Relaxed structures: amorphous Si68Y18Al14 oxide

A learned potential made each cell by melting and quenching, and set its density. DFT then relaxed only the atoms.

A cell of the glass (Al4O53Si19Y6), relaxed in r2SCAN:
82
Lattice="10.5578 0 0 0 10.5578 0 0 0 10.5578" pbc="T T T"
O 4.773 1.483 0.008
O 5.891 4.2 0.019
Si 2.905 5.488 0.14
O 9.565 6.996 0.239
Al 0.503 10.404 0.154
Si 5.236 0.014 0.28
O 0.479 3.071 0.281
O 4.326 6.284 0.305
O 0.994 8.752 0.279
O 7.104 6.42 0.679
Si 8.619 5.72 0.778
Si 5.666 5.507 0.872
O 4.13 9.597 1.036
O 6.594 10.482 1.231
O 2.551 4.663 1.43
O 0.16 0.379 1.74
Al 1.434 3.378 1.803
O 8.771 5.137 2.292
O 8.559 9.416 2.357
O 5.42 5.352 2.481
O 2.46 2.216 2.587
Si 4.238 9.514 2.63
Si 10.024 10 2.833
Al 7.002 10.088 2.914
O 0.396 3.947 3.068
O 0.347 8.645 3.13
O 4.273 0.461 3.208
O 5.664 8.913 3.207
O 3.168 8.432 3.286
Si 9.495 4.277 3.529
Si 3.624 1.917 3.605
O 4.802 3.052 3.705
Si 5.213 4.601 3.907
O 8.711 2.891 4.019
Si 1.665 8.552 4.04
O 9.817 0.39 4.149
O 7.248 0.674 4.209
Si 8.636 1.378 4.64
O 1.794 10.044 4.625
O 6.528 4.982 4.762
O 4.02 5.364 4.8
O 9.415 5.193 4.914
Y 4.759 7.768 5.115
O 3.154 1.625 5.166
O 1.612 7.416 5.158
Si 2.794 0.139 5.689
Al 7.858 5.052 5.845
O 6.64 8.58 5.984
O 4.078 9.733 5.973
O 9.495 8.525 6.143
O 8.836 1.367 6.323
Y 0.129 6.552 6.446
Si 3.873 5.271 6.494
Si 8.007 8.108 6.718
O 8.166 6.497 6.817
O 2.205 5.124 6.915
O 4.347 6.741 6.904
O 1.778 0.193 7.006
O 7.936 3.795 6.999
O 4.586 4.02 7.145
Si 8.214 2.34 7.541
Y 5.783 10.254 7.497
Y 10.173 9.885 7.793
O 1.979 2.598 7.931
O 6.839 1.623 8.029
O 3.999 0.965 8.11
O 7.95 8.976 8.111
Si 1.928 4.162 8.224
Si 2.41 1.076 8.27
O 0.208 7.748 8.463
O 0.364 4.507 8.577
O 9.343 2.405 8.747
Y 5.143 2.956 9.013
O 3.038 4.43 9.4
O 1.519 0.515 9.464
O 5.831 9.686 9.584
Si 10.056 3.572 9.68
O 9.522 10.177 9.835
Si 0.49 7.472 10.069
O 1.644 6.367 10.212
O 8.883 4.538 10.263
Y 7.853 9.02 10.473

A cell of the glass (Al4O52Si20Y4), relaxed in r2SCAN:
80
Lattice="10.45 0 0 0 10.45 0 0 0 10.45" pbc="T T T"
O 8.344 7.036 0.002
Si 8.449 8.659 0.023
O 4.972 3.163 0.372
Si 4.157 1.754 0.538
Si 0.056 4.373 0.6
Al 4.769 4.947 0.639
O 9.888 9.092 0.616
O 8.871 4.595 0.741
O 6.516 5.195 0.735
O 7.258 9.247 0.884
Si 7.911 5.905 1.041
O 0.325 2.861 1.138
Al 6.837 0.449 1.24
O 2.798 2.09 1.321
O 5.06 0.697 1.388
O 0.649 5.498 1.633
O 7.679 2.058 1.684
O 1.006 0.272 1.857
Si 1.333 1.867 1.933
Si 0.066 9.419 2.045
O 4.013 5.559 2.053
O 0.818 8.054 2.502
O 8.023 6.39 2.581
Si 0.799 6.493 2.872
O 3.856 8.134 2.868
O 6.844 10.388 3.081
O 9.415 9.666 3.184
Si 7.737 2.654 3.253
Si 3.717 6.582 3.262
O 8.677 3.997 3.379
Y 4.696 10.001 3.369
O 1.353 2.279 3.486
O 6.256 2.95 3.717
O 2.116 6.259 3.767
Si 8.562 5.519 3.853
Si 8.221 10.432 3.941
O 8.595 1.543 4.089
O 10.091 6.187 4.066
O 3.775 1.318 4.217
Si 2.3 1.77 4.697
O 4.462 6.363 4.683
O 7.712 5.71 5.191
O 1.564 0.504 5.399
O 5.433 8.986 5.387
O 7.975 9.732 5.353
Y 5.24 2.886 5.608
O 2.585 3.143 5.56
Al 4.26 7.704 5.802
O 2.665 8.478 5.776
Y 0.79 6.882 6.049
Si 6.799 9.138 6.277
Si 1.733 9.703 6.444
O 7.175 2.762 6.462
O 9.946 3.235 6.657
O 0.404 8.829 6.675
Si 7.719 6.16 6.776
O 7.325 7.711 6.791
O 4.407 1.498 7.003
Si 2.535 3.836 7.042
O 4.087 4.457 7.104
O 1.428 5.023 7.137
Si 8.568 2.609 7.216
O 9.282 5.953 7.248
O 4.439 7.09 7.389
O 6.517 10.109 7.529
O 6.502 5.415 7.6
O 8.738 1.085 7.774
O 2.385 10.369 7.772
Al 10.146 4.468 7.949
Si 4.888 5.676 7.953
Si 3.276 1.256 8.079
O 2.335 2.642 8.117
Si 7.674 0.162 8.551
O 8.556 3.578 8.6
O 8.435 9.255 8.987
O 0.447 4.624 9.545
O 4.495 5.496 9.48
O 3.833 1.064 9.584
O 7.08 0.991 9.846
Y 7.257 3.193 10.253

A cell of the glass (Al4O53Si19Y6), relaxed in r2SCAN:
82
Lattice="10.5578 0 0 0 10.5578 0 0 0 10.5578" pbc="T T T"
Si 3.685 7.82 0.008
O 6.455 2.099 0.284
O 1.91 4.929 0.545
Al 8.112 1.59 0.558
Si 3.082 0.015 0.666
O 4.293 6.521 0.84
Y 0.601 7.014 0.812
O 4.077 1.22 0.941
O 4.612 3.807 0.855
O 3.847 9.15 1.017
Si 8.446 4.578 1.05
O 8.319 10.537 1.155
Si 5.169 2.362 1.278
Al 3.5 5.006 1.386
Si 8.699 9.012 1.379
O 1.725 0.071 1.545
O 8.747 3.001 1.48
O 9.825 5.295 1.453
O 7.202 5.414 1.832
O 7.521 7.938 1.751
O 10.004 8.67 2.313
O 1.977 7.309 2.468
O 5.486 2.18 2.83
Si 7.223 6.709 2.908
O 2.96 4.932 3.032
Si 1.799 0.601 3.104
O 1.519 2.159 3.131
Y 10.513 3.551 3.077
O 5.772 7.089 3.44
O 3.311 0.119 3.57
Si 2.049 6.13 3.564
Y 4.231 8.498 3.722
Si 10.07 9.241 3.892
O 0.663 10.361 3.945
Al 4.821 1.077 3.977
O 0.586 5.55 3.992
O 8.379 6.435 3.962
O 8.558 9.827 3.972
O 5.82 10.122 4.002
O 9.304 3.008 4.66
O 2.818 6.928 4.767
Al 9.842 6.44 4.902
O 10.397 8.083 4.914
Si 7.244 10.223 4.867
O 7.349 1.26 5.139
O 4.4 1.663 5.512
Si 8.415 2.324 5.803
O 7.11 9.262 6.116
O 4.126 8.316 6.321
Si 3.213 6.988 6.355
O 10.067 5.775 6.481
O 4.11 5.658 6.621
O 9.337 1.365 6.791
O 7.653 3.316 6.796
Si 4.311 1.673 7.08
O 1.854 6.9 7.211
O 2.734 1.578 7.514
O 4.8 3.178 7.595
Si 0.391 6.339 7.672
Y 5.729 9.099 7.699
O 5.288 0.665 7.864
Si 4.407 4.729 7.891
Si 9.441 0.824 8.286
O 10.15 7.565 8.372
O 8.796 9.902 8.423
O 0.437 0.677 8.631
Y 6.905 3.219 8.707
O 5.722 5.173 8.689
Si 1.881 1.32 8.85
O 3.125 4.754 8.831
O 0.578 5.212 8.871
O 7.427 7.795 8.866
Si 8.91 8.393 8.947
O 8.64 1.739 9.397
O 4.82 7.965 9.425
O 1.61 2.753 9.605
Si 1.774 4.366 9.588
O 2.678 0.176 9.676
O 7.917 4.717 10.095
O 2.172 7.681 10.131
Y 6.361 6.448 10.28
O 9.351 8.382 10.551

A cell of the glass (Al4O50Si19Y4), relaxed in r2SCAN:
77
Lattice="10.3152 0 0 0 10.3152 0 0 0 10.3152" pbc="T T T"
Si 2.488 7.362 0.005
O 9.058 5.755 0.193
O 0.722 0.953 0.345
O 1.46 8.634 0.332
O 9.195 9.337 0.43
O 3.969 7.719 0.611
Si 6.542 2.251 0.804
O 2.002 6.002 0.785
Si 0.433 9.751 0.874
Si 3.471 2.109 1.004
O 6.606 8.289 0.954
O 5.01 2.495 1.214
O 2.569 3.42 1.221
O 7.137 0.883 1.361
O 7.273 3.606 1.368
Al 7.696 9.582 1.434
O 5.659 5.831 1.515
Si 5.309 7.442 1.456
Si 1.834 4.749 1.821
Al 9.454 5.745 1.949
O 0.286 4.484 2.12
O 3.072 0.975 2.153
Si 6.657 4.799 2.287
O 10.147 7.211 2.53
O 0.459 9.756 2.511
O 7.909 5.706 2.818
O 5.073 7.881 3.042
O 8.287 9.025 2.999
Si 9.865 8.61 3.233
O 2.528 5.105 3.252
O 5.945 4.163 3.593
Si 3.453 1.006 3.715
O 4.79 1.833 3.849
Y 7.078 7.519 4.315
O 7.247 1.989 4.536
Si 5.861 2.828 4.521
Al 4.131 8.087 4.535
O 3.717 9.866 4.604
O 2.323 1.417 4.823
Si 2.277 5.605 4.761
O 10.005 8.451 4.845
O 2.702 7.184 4.885
O 0.81 5.701 5.45
O 9.379 3.079 5.603
O 9.329 0.517 5.73
Si 8.402 1.84 5.684
O 3.191 4.702 5.729
O 5.304 7.604 5.674
O 7.584 8.928 5.788
Si 2.726 0.253 5.925
O 7.444 6.054 5.865
O 5.342 3.253 5.974
Si 9.108 9.255 6.019
Y 9.229 5.008 6.244
O 1.781 9.456 6.423
Si 4.319 4.226 6.792
Al 6.143 6.695 6.968
Y 1.334 7.47 6.959
O 7.501 1.888 7.056
O 3.577 0.883 7.151
O 9.692 8.59 7.397
O 5.088 5.421 7.462
O 3.573 3.361 7.955
O 10.056 5.886 8.203
O 1.393 1.837 8.25
Si 3.025 1.9 8.299
O 6.89 7.384 8.348
O 8.416 3.998 8.431
Si 7.89 2.419 8.496
O 2.427 7.197 8.742
O 9.152 1.542 9.013
Y 8.65 7.706 9.157
Si 9.595 4.784 9.317
Si 0.325 1.969 9.455
O 6.655 2.291 9.499
O 3.388 1.485 9.827
O 0.252 3.578 9.797

A cell of the glass (Al4O53Si19Y6), relaxed in r2SCAN:
82
Lattice="10.5578 0 0 0 10.5578 0 0 0 10.5578" pbc="T T T"
Y 7.012 5.147 0.003
Si 6.465 2.12 0.106
Si 2.395 3.546 0.104
O 4.297 6.525 0.187
Si 0.787 8.583 0.629
Si 8.422 0.031 0.718
O 1.054 2.91 0.674
O 7.11 7.081 0.805
O 2.008 7.564 0.798
O 6.97 0.813 0.944
O 9.03 4.671 0.965
O 9.561 1.078 1.087
O 5.914 3.221 1.228
Si 3.56 7.497 1.298
O 3.325 3.747 1.484
O 4.276 8.899 1.452
Y 1.036 1.067 1.839
O 8.141 9.383 1.76
O 4.308 1.279 2.042
Si 7.939 7.747 1.98
Si 4.553 2.852 2.122
O 0.427 9.219 2.1
O 9.349 6.978 2.228
Si 9.615 5.352 2.331
Y 5.58 10.159 2.504
O 0.585 5.126 2.768
O 3.481 6.881 2.881
O 7.112 7.872 3.366
O 1.782 2.452 3.513
O 4.62 3.511 3.575
Y 2.414 4.487 3.638
O 8.582 4.906 3.569
Si 0.405 9.2 3.771
O 0.486 0.257 3.956
O 1.85 8.543 4.141
Si 3.318 7.878 4.228
O 4.564 8.948 4.339
O 9.683 8.611 4.493
O 5.771 0.602 4.651
Al 8.049 8.097 4.833
Al 1.368 1.471 4.909
Si 8.489 4.971 5.172
O 2.735 0.603 5.517
O 3.322 6.95 5.525
Si 5.534 9.781 5.496
Y 5.262 2.816 5.559
O 8.142 6.52 5.718
O 7.292 4.03 5.782
O 6.912 9.018 5.786
O 9.893 4.586 5.856
O 3.954 4.567 5.963
O 0.647 2.386 6.137
Si 4.169 6.039 6.614
O 5.662 6.578 6.833
O 4.652 9.996 6.832
Si 3.345 0.418 6.98
Si 10.346 3.443 6.976
O 3.882 1.916 7.355
Al 7.317 6.702 7.367
O 8.939 2.799 7.569
Al 7.456 3.679 7.625
O 5.873 3.019 7.673
O 3.437 6.268 8.075
O 2.381 10.353 8.091
O 8.268 7.872 8.238
O 10.515 9.38 8.221
O 0.414 4.09 8.288
O 7.55 5.268 8.399
Si 4.541 2.712 8.714
Si 0.976 10.486 8.877
O 0.324 1.33 9.02
Si 9.276 8.76 9.07
O 4.781 4.387 9.371
Si 3.673 5.606 9.515
O 3.085 2.605 9.572
O 5.319 1.625 9.691
Y 9.88 3.026 9.819
O 8.469 10.008 9.779
O 7.586 2.957 9.89
O 2.277 5.051 10.104
O 10.077 8.029 10.347
O 1.308 9.97 10.463

A cell of the glass (Al4O50Si19Y4), relaxed in r2SCAN:
77
Lattice="10.3152 0 0 0 10.3152 0 0 0 10.3152" pbc="T T T"
O 6.531 2.567 0.145
O 8.493 0.852 0.211
O 9.463 6.733 0.417
O 3.928 6.88 0.357
Si 8.958 8.249 0.459
Si 10.061 0.566 0.63
Si 2.419 7.339 0.798
Si 0.002 5.416 0.924
Si 5.612 3.574 1.041
O 10.039 9.302 1.044
O 1.544 5.964 1.056
O 7.644 8.356 1.422
O 4.329 2.744 1.612
O 0.228 1.512 1.795
O 2.453 8.366 2.06
O 6.442 4.196 2.261
O 9.902 4.753 2.303
Si 7.125 8.265 2.954
O 3.523 0.668 3.141
Si 3.858 2.262 3.097
O 5.661 7.523 3.226
O 7.769 1.951 3.265
Y 10.028 2.919 3.282
Al 2.696 9.487 3.385
O 6.845 9.792 3.487
O 2.54 3.005 3.706
Al 6.716 3.323 3.731
O 8.171 7.539 3.942
Si 7.667 0.647 4.208
O 5.095 2.643 4.158
O 9.2 0.165 4.414
Si 4.934 7.56 4.683
O 3.669 8.599 4.661
O 8.096 3.929 4.793
O 1.407 9.894 4.787
O 0.509 2.063 5.272
O 4.43 6.143 5.318
Si 0.139 0.497 5.383
Al 7.731 7.37 5.588
O 7.011 1.064 5.656
Y 2.672 2.657 5.826
O 6.041 7.995 5.806
Si 8.031 4.336 6.38
O 7.831 5.916 6.499
Y 2.559 9.096 6.576
O 6.677 3.509 6.828
O 3.317 4.344 6.839
Si 3.843 5.827 6.825
O 8.229 8.542 6.79
O 9.934 0.138 6.913
Si 6.586 1.911 6.969
O 2.702 6.976 7.086
O 2.193 0.856 7.227
O 5.048 1.554 7.423
O 9.223 3.824 7.395
O 0.525 8.23 7.452
Si 9.481 9.061 7.654
O 4.32 9.41 7.962
O 0.766 5.475 8.069
O 4.847 6.212 8.091
Y 6.332 8.311 8.14
O 7.564 1.46 8.189
Al 1.408 6.993 8.325
O 1.239 2.912 8.365
Si 0.103 4.109 8.49
Si 4.558 0.548 8.646
Si 1.806 1.428 8.718
O 8.75 8.794 9.157
O 3.305 1.244 9.416
O 5.907 0.196 9.574
O 0.693 0.665 9.597
O 1.814 7.912 9.72
Si 7.172 1.3 9.764
Si 5.071 6.173 9.778
O 6.4 7.059 9.779
O 10.04 4.268 10.063
O 5.145 4.648 10.248
